Relaxed surfaces of Gd2W4O15 (P21/c)

Miller indices refer to the conventional cell with roughly a = 6.9 Å, b = 9.9 Å, c = 10.9 Å, beta = 105.7°. A slab's termination, or an adsorbate's site, needn't be the most stable one. Unless it was free, the lattice is the bulk crystal's, which may come from another functional.

A (010) slab (8 Gd, 60 O and 16 W atoms), relaxed in r2SCAN:
84
Lattice="6.7898 0 0 2.9026 10.366 0 0 0 37.1572" pbc="T T F"
O 4.443 5.42 7.491
O 6.311 0.495 8.733
O 5.757 3.228 8.857
W 4.868 4.828 9.029
O 5.903 6.051 9.878
W 6.185 1.67 9.965
O 3.386 4.491 9.955
O 0.942 2.457 10.493
O 4.557 1.747 10.757
Gd 6.79 7.538 11.243
O 2.248 7.682 11.188
O 6.677 0.259 11.411
O 4.863 8.681 11.443
Gd 2.811 2.926 11.547
W 3.193 8.984 11.988
O 4.461 4.193 12.633
O 7.515 9.257 12.659
O 2.808 1.144 13.031
O 6.426 6.261 12.994
O 1.63 3.776 13.416
W 5.266 5.188 13.829
O 3.292 8.855 13.751
W 3.884 0.013 13.858
O 4.077 6.216 14.63
O 5.134 0.933 14.717
O 6.174 4.143 14.977
O 5.814 9.449 15
W 1.714 3.678 15.177
O 3.428 3.4 15.48
Gd 4.099 8.208 15.847
O 0.93 2.263 15.874
O 8.227 5.259 16.16
O 8.581 8.311 16.273
Gd 5.4 2.423 16.427
O 6.118 7.091 16.554
W 7.813 6.891 16.99
O 3.697 1.207 17.394
O 3.344 6.567 17.476
O 4.4 9.687 17.613
O 5.177 4.309 17.779
O 6.322 1.722 18.409
W 2.697 0.271 18.507
W 4.149 5.454 18.65
O 7.773 6.905 18.748
O 6.628 9.492 19.378
O 2.949 4.504 19.545
O 1.893 1.384 19.681
O 5.149 6.39 19.764
W 6.361 1.708 20.167
O 4.667 1.908 20.603
Gd 6.852 7.606 20.73
O 7.13 3.128 20.884
O 6.775 0.076 20.998
Gd 2.648 3.025 21.31
O 2.381 7.446 21.283
O 4.879 8.583 21.677
W 3.165 8.861 21.981
O 4.363 4.266 22.157
O 7.625 9.326 22.18
O 6.585 6.116 22.44
O 2.626 1.033 22.527
W 3.815 0.005 23.329
W 5.336 5.196 23.299
O 1.841 3.672 23.406
O 3.081 8.959 23.741
O 4.259 6.327 24.126
O 4.975 1.078 24.163
O 6.064 4.074 24.498
O 5.913 9.376 24.525
W 1.741 3.801 25.169
Gd 4.262 8.109 25.61
O 3.412 3.498 25.715
O 8.128 5.442 25.746
Gd 5.339 2.355 25.914
O 0.797 2.499 25.969
O 6.008 6.93 26.4
O 2.394 7.64 26.665
W 7.636 6.853 27.192
O 4.838 9.674 27.202
O 4.452 0.868 27.279
W 6.32 10.011 28.128
O 7.209 8.411 28.301
O 7.762 5.678 28.424
O 2.992 0.237 29.666

A (100) slab (8 Gd, 60 O and 16 W atoms), relaxed in r2SCAN:
84
Lattice="9.7533 0 0 0 10.7647 0 0 0 28.4566" pbc="T T F"
O 0.062 1.301 7.965
O 4.361 8.387 8.06
O 0.89 9.317 8.125
O 2.025 6.677 8.223
O 2.902 0.84 8.372
W 1.217 0.23 8.64
W 3.297 7.536 9.096
O 6.172 3.53 9.201
O 8.309 5.604 9.334
O 8.087 8.791 9.293
O 6.171 0.271 9.364
Gd 0.062 7.322 9.432
Gd 4.565 1.866 9.578
O 3.151 3.566 10.184
W 7.38 4.349 10.222
O 4.214 6.469 10.186
O 2.229 8.616 10.243
W 7.032 9.798 10.307
O 1.016 0.273 10.476
O 1.24 5.694 10.726
O 8.501 3.127 10.861
O 3.712 0.262 11.144
O 5.855 8.724 11.089
W 2.293 4.466 11.45
O 8.031 10.615 11.532
O 6.553 5.182 11.564
O 5.376 2.248 11.722
O 9.475 7.825 11.735
W 2.548 9.852 11.677
Gd 9.517 1.53 12.213
O 1.319 3.241 12.291
Gd 5.156 6.903 12.298
O 3.445 5.229 12.615
O 3.448 8.658 12.595
O 1.381 10.524 12.873
O 7.575 2.029 13.315
O 7.187 7.486 13.282
W 5.813 2.03 13.417
W 8.938 7.567 13.402
O 5.121 0.475 13.865
O 9.664 6.031 13.871
O 4.813 3.487 14.131
O 9.689 8.996 14.326
O 0.244 1.243 14.592
O 4.787 6.452 14.587
W 0.937 10.453 15.041
W 4.062 4.917 15.056
O 2.698 10.454 15.142
O 2.311 4.996 15.176
O 6.257 1.959 15.585
O 8.322 7.254 15.842
O 8.324 3.826 15.864
Gd 4.641 0.189 16.244
Gd 0.279 5.58 16.16
O 6.196 9.242 16.166
O 4.599 4.658 16.723
O 0.499 10.235 16.735
W 7.425 2.632 16.781
O 3.155 1.868 16.925
O 1.677 7.301 16.893
W 7.17 8.017 17.007
O 8.589 1.457 17.314
O 0.979 3.759 17.368
O 3.624 9.356 17.596
O 6.117 6.789 17.732
O 5.893 1.446 17.982
W 2.155 2.685 18.151
O 7.106 3.867 18.215
W 2.504 8.134 18.236
O 9.09 6.014 18.271
O 8.028 8.917 18.273
Gd 9.442 10.617 18.879
Gd 4.938 5.161 19.027
O 1.294 1.448 19.093
O 3.432 6.88 19.124
O 3.211 3.692 19.165
O 1.296 8.953 19.257
W 8.174 4.947 19.362
W 6.093 1.488 19.818
O 7.778 0.878 20.085
O 6.902 5.806 20.235
O 5.766 3.167 20.332
O 9.238 4.097 20.398
O 4.938 0.417 20.492

A (011) slab (8 Gd, 60 O and 16 W atoms), relaxed in r2SCAN:
84
Lattice="6.7898 0 0 2.9026 14.2331 0 0 0 29.2356" pbc="T T F"
O 3.923 11.827 7.68
O 6.711 12.694 8.018
O 3.731 4.577 8.123
O 4.693 1.145 8.563
O 1.45 3.141 9.041
O 1.508 6.074 8.985
O 8.662 10.379 8.995
W 3.026 11.766 9.13
W 6.666 13.971 9.148
O 2.059 0.275 9.178
Gd 8.063 8.281 9.168
O 5.826 8.634 9.213
W 2.482 4.577 9.288
Gd 6.826 1.381 9.389
O 8.994 13.367 9.407
O 3.296 8.047 10.186
O 5.611 3.175 10.293
O 4.129 11.413 10.503
W 4.989 8.055 10.672
O 3.298 4.561 10.937
O 5.321 6.267 10.986
O 6.851 13.508 11.006
O 7.339 8.064 11.274
W 5.586 4.446 11.492
O 6.889 1.035 11.608
O 7.296 4.586 11.919
O 4.994 9.116 12.066
O 8.924 12.417 12.574
W 7.228 12.881 12.712
Gd 4.107 11.152 12.768
W 8.198 8.103 12.882
O 4.877 13.425 12.857
W 1.144 0.778 13.02
O 2.317 2.1 13.031
O 4.831 3.946 13.002
O 2.49 6.71 12.978
O 2.363 9.573 13.009
O 6.426 11.36 13.139
Gd 2.52 4.384 13.21
O 7.261 14.069 14.015
O 7.013 7.97 14.182
O 0.171 0.82 14.49
O 7.601 4.138 14.742
O 3.659 11.222 15.049
O 3.419 5.111 15.22
Gd 5.255 0.569 16.024
O 4.252 7.825 16.085
O 2.945 1.006 16.23
O 5.464 2.852 16.209
W 6.634 4.176 16.216
O 8.315 9.614 16.224
O 8.182 12.476 16.259
O 5.8 5.761 16.382
W 2.477 11.086 16.351
W 3.45 6.306 16.517
Gd 6.571 8.034 16.463
O 1.753 6.769 16.648
O 5.681 10.069 17.162
O 0.48 0.359 17.311
O 0.895 3.922 17.624
W 2.189 0.503 17.739
O 3.34 11.124 17.958
O 3.822 5.692 18.228
O 5.361 12.917 18.249
O 4.477 0.394 18.297
W 5.69 11.128 18.558
O 6.555 7.778 18.729
O 2.159 1.775 18.938
O 7.384 11.131 19.042
Gd 0.948 3.571 19.842
O 1.683 5.82 19.832
W 5.291 0.378 19.947
O 5.715 4.678 20.044
O 4.853 10.55 20.017
W 4.011 5.215 20.083
W 7.652 7.422 20.106
Gd 2.615 10.905 20.063
O 6.325 1.812 20.194
O 2.018 8.807 20.247
O 9.164 13.111 20.25
O 3.083 3.803 20.661
O 4.04 0.38 21.11
O 3.968 6.482 21.223
O 6.748 7.361 21.552

A (111) slab (12 Gd, 90 O and 24 W atoms), relaxed in r2SCAN with the first 62 atoms held:
126
Lattice="11.884 0 0 5.5376 13.0664 0 0 0 30.71" pbc="T T F"
O 6.415 10.425 12.111
O 12.692 10.758 12.211
O 12.86 2.481 12.343
W 14.096 11.81 12.436
W 10.254 7.051 12.544
O 10.167 8.811 12.608
O 6.475 2.634 12.652
O 9.365 3.494 12.917
O 3.749 2.783 12.991
O 11.21 0.399 13.121
O 4.237 8.771 13.168
O 11.698 6.388 13.298
O 6.082 5.676 13.373
O 8.972 6.536 13.638
O 5.28 0.359 13.681
W 5.193 2.12 13.745
O 14.47 6.689 13.946
W 6.889 10.427 13.854
O 8.292 11.479 14.078
O 14.569 11.812 14.178
O 7.278 8.792 14.39
W 3.574 7.994 14.603
W 9.457 3.551 14.685
O 5.573 11.08 14.844
O 10.925 4.399 15.174
Gd 7.174 6.628 15.193
O 9.511 1.881 15.265
Gd 12.722 5.846 15.306
O 12.09 11.41 15.267
O 3.57 1.406 15.35
O 5.784 2.889 15.355
O 2.057 3.897 15.445
O 7.997 4.372 15.36
O 5.015 7.435 15.443
O 14.495 9.422 15.355
Gd 16.267 12.999 15.404
O 0.642 1.379 15.537
Gd 9.932 12.217 15.517
O 11.532 7.764 15.866
W 2.11 2.228 16.025
W 13.531 10.85 16.107
O 9.828 10.053 16.32
O 14.42 7.033 16.532
O 8.813 7.365 16.632
O 14.519 12.155 16.764
W 10.216 8.417 16.857
W 6.375 3.658 16.965
O 6.288 5.419 17.029
O 8.133 12.308 17.072
O 5.485 0.102 17.338
O 5.407 12.457 17.412
O 12.869 10.073 17.542
O 12.241 5.379 17.589
O 7.819 2.995 17.719
O 2.203 2.284 17.793
O 5.093 3.144 18.058
O 6.938 10.033 18.102
W 6.851 11.794 18.166
W 3.01 7.035 18.274
O 10.591 3.297 18.367
O 4.413 8.087 18.499
O 10.69 8.419 18.599
O 5.023 0.736 7.734
O 8.827 6.229 8.08
O 13.633 7.268 8.152
O 7.9 12.048 8.584
O 11.496 5.794 8.905
W 9.812 5.496 9.269
W 5.154 0.863 9.425
O 9.486 3.745 9.394
O 5.998 10.262 9.458
O 6.649 1.794 9.762
W 13.311 7.083 9.813
W 7.313 11.327 10.005
O 3.718 1.808 10.071
O 10.889 12.259 10.122
O 11.875 8.123 10.428
O 13.645 5.401 10.45
O 14.684 8.029 10.523
O 8.726 10.407 10.609
O 10.608 1.643 10.717
O 7.441 4.776 10.93
O 9.665 6.4 10.937
Gd 4.66 9.168 10.941
Gd 10.949 10.133 10.887
O 6.69 12.928 10.9
Gd 8.335 2.586 10.982
O 5.984 7.312 11.012
Gd 2.763 3.524 11.097
O 4.566 4.796 11.073
O 15.395 11.132 11.437
W 6.041 5.63 11.597
W 11.933 1.108 11.716
O 8.244 0.385 11.892
O 3.324 5.393 18.819
W 11.518 4.671 18.994
W 5.527 0.148 19.114
O 13.594 7.713 19.273
O 7.002 0.981 19.637
Gd 8.805 2.253 19.613
Gd 3.233 3.192 19.728
O 11.121 11.532 19.698
O 4.127 1.002 19.781
O 10.415 5.916 19.81
Gd 6.156 8.711 19.823
Gd 12.445 9.677 19.769
O 7.44 12.445 19.773
O 12.844 4.135 19.993
O 8.38 8.438 20.101
O 14.305 10.816 20.188
O 9.808 0.378 20.262
O 5.23 10.721 20.282
O 7.85 3.969 20.639
O 6.217 6.584 20.585
W 9.792 7.518 20.705
O 4.919 3.984 20.947
W 15.679 11.761 20.898
O 2.081 2.033 21.316
W 6.414 4.914 21.284
O 11.108 8.583 21.252
W 1.757 0.282 21.441
O 5.612 13.048 21.808
O 9.206 6.796 22.126
O 15.358 11.575 22.559
O 8.282 12.617 22.629
O 6.545 5.043 22.975

A (001) slab (4 Gd, 30 O and 8 W atoms), relaxed in r2SCAN with the first 18 atoms held:
42
Lattice="6.7898 0 0 0 9.7533 0 0 0 26.6144" pbc="T T F"
O 5.571 6.385 11.57
O 1.033 8.13 11.72
O 0.077 3.612 11.803
O 1.885 1.303 11.895
O 4.21 2.705 12.239
W 4.214 0.947 12.306
O 5.915 0.569 12.564
O 2.898 5.169 12.873
Gd 5.203 4.644 13.031
Gd 1.12 9.52 13.583
O 3.425 0.292 13.741
O 0.408 5.446 14.051
W 2.109 5.824 14.308
O 2.113 7.581 14.376
O 4.438 6.18 14.719
O 6.246 8.489 14.811
O 5.29 3.254 14.894
O 0.752 1.508 15.044
O 4.728 9.722 7.569
Gd 0.073 0.287 8.141
O 2.134 9.409 8.44
O 3.798 7.277 8.867
W 3.811 8.977 8.947
O 0.083 1.852 9.501
O 6 8.63 9.528
O 0.851 6.227 9.605
O 2.366 3.448 10.079
W 6.744 7.289 10.605
O 3.89 0.017 10.66
W 1.118 2.568 10.843
W 5.206 7.444 15.772
W 6.368 2.411 16.01
O 2.432 4.893 15.955
O 3.959 8.324 16.537
O 5.471 1.349 17.008
O 0.322 3.752 17.088
O 6.242 6.727 17.113
O 2.526 2.399 17.747
W 2.511 4.099 17.667
O 4.189 4.532 18.174
Gd 6.249 5.162 18.473
O 1.595 4.844 19.046

A (010) slab (12 Gd, 90 O and 24 W atoms), relaxed in r2SCAN with the first 50 atoms held:
126
Lattice="6.7898 0 0 2.9026 10.366 0 0 0 46.9105" pbc="T T F"
O 4.587 9.511 17.648
O 5.387 4.179 17.763
O 6.467 1.523 18.312
W 2.866 0.117 18.536
W 4.317 5.3 18.621
O 7.918 6.706 18.845
O 6.839 9.362 19.394
O 3.136 4.328 19.509
O 2.003 1.179 19.714
O 5.262 6.271 19.753
W 6.463 1.591 20.07
O 4.762 1.848 20.448
O 7.252 3.026 20.725
Gd 6.925 7.499 20.784
O 0 0 21.017
Gd 2.767 2.867 21.25
O 2.44 7.34 21.309
O 4.93 8.518 21.586
W 3.229 8.775 21.964
O 4.431 4.095 22.281
O 7.69 9.187 22.32
O 6.557 6.038 22.525
O 2.854 1.004 22.64
O 1.774 3.66 23.189
W 5.375 5.066 23.413
W 6.827 10.249 23.498
O 3.226 8.843 23.721
O 4.305 6.187 24.27
O 5.105 0.855 24.385
O 6.239 4.004 24.591
O 5.882 9.278 24.629
W 1.778 3.592 24.946
O 3.479 3.335 25.324
O 0.989 2.157 25.601
Gd 4.219 8.05 25.66
O 1.451 5.183 25.894
Gd 5.474 2.316 26.127
O 8.703 8.209 26.186
O 6.213 7.031 26.463
W 7.915 6.774 26.841
O 3.81 1.088 27.158
O 3.454 6.362 27.197
O 4.587 9.511 27.402
O 5.387 4.179 27.517
O 6.467 1.523 28.066
W 2.866 0.117 28.289
W 4.317 5.3 28.375
O 7.918 6.706 28.598
O 6.839 9.362 29.147
O 3.136 4.328 29.262
O 4.528 5.26 7.476
O 6.399 0.368 8.761
O 5.841 3.096 8.885
W 4.948 4.696 9.026
O 3.462 4.365 9.948
O 5.972 5.94 9.859
W 6.273 1.539 9.997
O 1.026 2.34 10.516
O 4.644 1.615 10.786
Gd 6.868 7.426 11.216
O 2.329 7.557 11.206
O 6.777 0.136 11.438
O 4.935 8.54 11.517
Gd 2.899 2.812 11.555
W 3.256 8.855 12.031
O 4.564 4.086 12.613
O 7.598 9.156 12.622
O 2.859 1.018 13.034
O 6.559 6.133 12.962
O 1.761 3.696 13.422
W 5.391 5.074 13.801
O 3.325 8.724 13.796
W 6.851 10.249 13.836
O 4.224 6.113 14.622
O 5.195 0.804 14.697
O 6.285 4.017 14.945
O 5.903 9.284 14.972
W 1.819 3.58 15.183
O 3.532 3.309 15.507
O 1.039 2.144 15.839
Gd 4.197 8.066 15.879
O 1.511 5.146 16.18
Gd 5.506 2.296 16.391
O 8.694 8.186 16.395
O 6.224 6.983 16.675
W 7.923 6.751 17.083
O 3.809 1.095 17.41
O 3.464 6.387 17.46
O 2.013 1.204 29.45
O 5.261 6.278 29.501
W 6.472 1.568 29.827
O 4.773 1.8 30.236
O 7.243 3.003 30.515
Gd 6.957 7.479 30.52
O 2.962 10.329 30.731
Gd 2.746 2.883 31.032
O 2.49 7.327 31.071
O 4.983 8.492 31.403
W 3.271 8.763 31.727
O 4.452 4.101 31.939
O 7.736 9.2 31.966
O 6.646 5.987 32.214
O 2.773 0.93 32.289
O 1.873 3.541 33.115
W 5.4 5.066 33.074
W 6.842 10.257 33.11
O 3.212 8.879 33.488
O 5.108 0.95 33.948
O 4.31 6.201 33.876
O 6.146 3.973 34.289
O 6.015 9.269 34.298
W 1.804 3.672 34.879
O 3.484 3.357 35.393
Gd 4.351 7.995 35.356
O 8.228 5.319 35.473
Gd 5.417 2.243 35.694
O 0.878 2.374 35.705
O 6.095 6.798 36.125
O 2.478 7.523 36.394
W 7.725 6.722 36.913
O 4.914 9.548 36.963
O 4.521 0.757 37.051
W 6.399 9.879 37.884
O 7.292 8.279 38.026
O 7.85 5.551 38.149
O 3.076 0.077 39.434

A (100) slab (12 Gd, 90 O and 24 W atoms), relaxed in r2SCAN with the first 56 atoms held:
126
Lattice="9.7533 0 0 0 10.7647 0 0 0 34.9949" pbc="T T F"
W 5.824 2.108 13.485
O 7.581 2.172 13.506
W 8.806 7.49 13.485
O 7.049 7.554 13.506
O 5.169 0.513 13.857
O 9.461 5.896 13.857
O 4.877 3.552 14.228
O 0 8.934 14.228
O 0.292 1.207 14.599
O 4.584 6.59 14.599
O 2.172 4.931 14.95
W 3.93 4.995 14.972
O 2.705 10.314 14.95
W 0.947 10.378 14.972
O 6.18 1.876 15.839
O 8.45 7.258 15.839
Gd 4.644 0.044 16.12
O 8.245 3.92 16.081
Gd 0.233 5.426 16.12
O 6.385 9.303 16.081
O 3.254 1.815 16.706
O 4.307 4.784 16.679
O 1.623 7.197 16.706
O 0.569 10.167 16.679
W 7.358 2.666 16.956
W 7.272 8.049 16.956
O 1.264 3.795 17.391
O 3.612 9.178 17.391
O 8.489 1.477 17.604
O 6.141 6.859 17.604
W 2.396 2.606 18.038
W 2.481 7.988 18.038
O 5.446 0.488 18.316
O 6.5 3.457 18.289
O 9.184 5.87 18.316
O 8.13 8.84 18.289
O 1.508 1.352 18.914
Gd 5.11 5.228 18.875
O 3.369 6.734 18.914
Gd 9.52 10.611 18.875
O 3.574 3.396 19.156
O 1.303 8.779 19.156
W 5.824 0.277 20.023
O 7.581 0.341 20.045
O 7.049 5.723 20.045
W 8.806 5.659 20.023
O 9.461 4.065 20.396
O 5.169 9.447 20.396
O 4.877 1.721 20.767
O 0 7.103 20.767
O 4.584 4.759 21.137
O 0.292 10.141 21.137
O 2.172 3.1 21.488
W 3.93 3.164 21.51
W 0.947 8.547 21.51
O 2.705 8.483 21.488
O 4.531 7.04 7.378
O 0.753 10.649 7.565
O 1.821 6.933 8.229
O 3.001 1.419 8.259
O 3.308 9.474 8.323
W 3.442 7.628 8.549
W 1.947 0.073 8.759
O 6.263 3.556 9.192
O 8.311 5.607 9.312
O 8.351 8.937 9.256
O 6.314 0.31 9.366
Gd 4.728 1.95 9.614
Gd 0.082 7.222 9.61
O 1.102 0.742 10.232
O 3.308 3.692 10.165
O 4.03 7.091 10.158
O 1.662 8.991 10.205
W 7.37 4.438 10.267
W 7.256 9.881 10.294
O 1.235 5.625 10.804
O 3.665 0.195 10.87
O 8.492 3.285 11.019
O 6.137 8.775 11.1
W 2.391 4.459 11.462
O 6.46 5.357 11.493
O 8.181 10.757 11.538
W 2.468 9.863 11.591
O 5.44 2.321 11.776
O 9.2 7.699 11.778
Gd 9.563 1.651 12.256
O 1.523 3.174 12.321
Gd 5.089 7.083 12.259
O 3.331 8.639 12.498
O 3.556 5.266 12.582
O 1.304 10.607 12.734
O 6.181 0.048 22.261
O 8.433 5.39 22.413
O 8.208 2.017 22.495
Gd 0.213 3.573 22.736
O 6.4 7.481 22.675
Gd 4.687 9.005 22.739
O 4.323 2.956 23.217
O 0.564 8.333 23.219
W 7.345 0.793 23.403
O 1.584 5.298 23.501
W 7.268 6.196 23.533
O 3.305 10.663 23.457
O 1.26 1.88 23.895
O 3.615 7.371 23.977
O 8.542 10.461 24.125
O 6.112 5.03 24.191
W 2.379 0.774 24.7
W 2.493 6.217 24.728
O 6.539 1.666 24.789
O 8.907 3.567 24.836
O 8.185 6.963 24.83
O 5.98 9.914 24.764
Gd 4.958 3.433 25.385
Gd 9.605 8.705 25.381
O 1.437 10.344 25.629
O 3.474 1.719 25.739
O 3.435 5.048 25.683
O 1.385 7.098 25.803
W 6.826 10.584 26.235
W 8.319 3.03 26.445
O 8.187 1.185 26.671
O 7.879 9.239 26.736
O 6.698 3.724 26.765
O 5.632 0.01 27.43
O 9.408 3.619 27.616

A (011) slab (12 Gd, 90 O and 24 W atoms), relaxed in r2SCAN with the first 48 atoms held:
126
Lattice="6.7898 0 0 2.9026 14.2331 0 0 0 36.339" pbc="T T F"
O 7.023 7.936 14.105
O 7.113 14.111 14.08
O 6.867 0.817 14.442
O 0.908 4.134 14.793
O 3.654 11.248 15.131
O 3.564 5.073 15.156
O 4.349 7.821 15.883
Gd 5.203 0.63 16.035
O 2.898 1.105 16.309
O 5.571 2.887 16.302
W 6.753 4.202 16.283
O 8.318 9.667 16.284
O 8.192 12.553 16.299
O 5.89 5.783 16.412
W 3.561 6.327 16.39
Gd 6.655 8.066 16.374
W 2.473 11.149 16.443
O 1.859 6.773 16.489
O 5.662 9.971 17.244
O 0.408 0.437 17.318
O 1.033 3.974 17.676
W 2.109 0.508 17.769
O 3.336 11.182 18.029
O 3.887 5.817 18.17
O 5.338 12.934 18.17
O 4.438 0.453 18.31
W 5.665 11.127 18.57
O 6.741 7.661 18.663
O 7.366 11.198 19.021
O 2.113 1.664 19.095
W 5.302 0.486 19.896
O 5.915 4.862 19.85
W 4.214 5.308 19.949
O 1.885 5.852 19.927
Gd 1.12 3.569 19.965
O 2.203 8.748 20.037
O 4.876 10.53 20.03
O 9.274 13.315 20.04
O 6.246 1.968 20.055
W 7.811 7.432 20.056
Gd 2.571 11.005 20.304
O 3.425 3.814 20.456
O 4.12 0.387 21.208
O 4.21 6.561 21.183
O 6.867 7.501 21.546
O 7.698 10.818 21.897
O 7.541 3.698 22.234
O 3.564 11.757 22.259
O 3.941 11.828 7.737
O 3.746 4.579 8.08
O 6.678 12.704 8.056
O 4.655 1.154 8.609
O 1.469 3.127 8.985
O 1.52 6.067 8.952
O 8.636 10.378 8.974
Gd 8.057 8.273 9.132
W 2.495 4.566 9.242
O 5.816 8.62 9.203
W 2.995 11.765 9.155
W 6.65 13.966 9.201
O 2.042 0.266 9.254
Gd 6.814 1.388 9.358
O 8.964 13.371 9.407
O 5.661 3.243 10.208
O 3.281 8.068 10.196
O 4.047 11.412 10.566
W 4.978 8.07 10.674
O 3.3 4.545 10.895
O 5.297 6.284 11.028
O 6.85 13.48 11.055
O 7.351 8.046 11.234
W 5.598 4.453 11.466
O 6.808 1.045 11.571
O 7.298 4.601 11.928
O 5.01 9.149 12.05
O 8.877 12.465 12.721
W 8.227 8.074 12.829
Gd 4.065 11.162 12.837
W 7.169 12.904 12.792
O 4.81 13.428 12.826
O 4.83 3.863 12.936
O 2.525 6.686 12.947
W 1.06 0.773 12.982
O 2.239 2.09 12.997
O 2.362 9.559 12.991
Gd 2.538 4.354 13.176
O 6.374 11.382 13.22
O 1.401 0.254 23.118
Gd 5.237 7.282 23.163
O 5.412 2.076 23.349
O 5.535 9.545 23.343
O 5.25 4.949 23.392
O 2.945 7.774 23.403
W 6.714 10.862 23.357
Gd 3.71 0.474 23.502
W 6.337 3.561 23.511
O 5.867 12.44 23.513
W 3.508 12.965 23.547
O 8.59 13.403 23.617
O 2.764 2.486 24.289
O 7.266 7.035 24.411
O 7.757 10.59 24.768
W 2.176 7.183 24.873
O 7.213 3.589 25.105
O 2.477 5.351 25.31
O 3.826 12.389 25.284
O 4.474 7.091 25.444
W 2.796 3.566 25.666
O 3.728 0.224 25.774
O 4.494 3.568 26.143
O 2.114 8.393 26.131
O 8.503 12.498 26.932
Gd 7.75 10.247 26.981
O 1.959 3.017 27.137
W 5.28 7.07 27.097
O 5.733 11.37 27.084
W 4.027 11.903 27.137
Gd 6.508 3.363 27.207
W 7.682 14.104 27.184
O 5.929 1.258 27.365
O 6.255 5.569 27.387
O 6.305 8.509 27.354
O 3.12 10.482 27.729
O 4.028 7.056 28.259
O 3.999 13.165 28.283
O 6.737 14.042 28.602
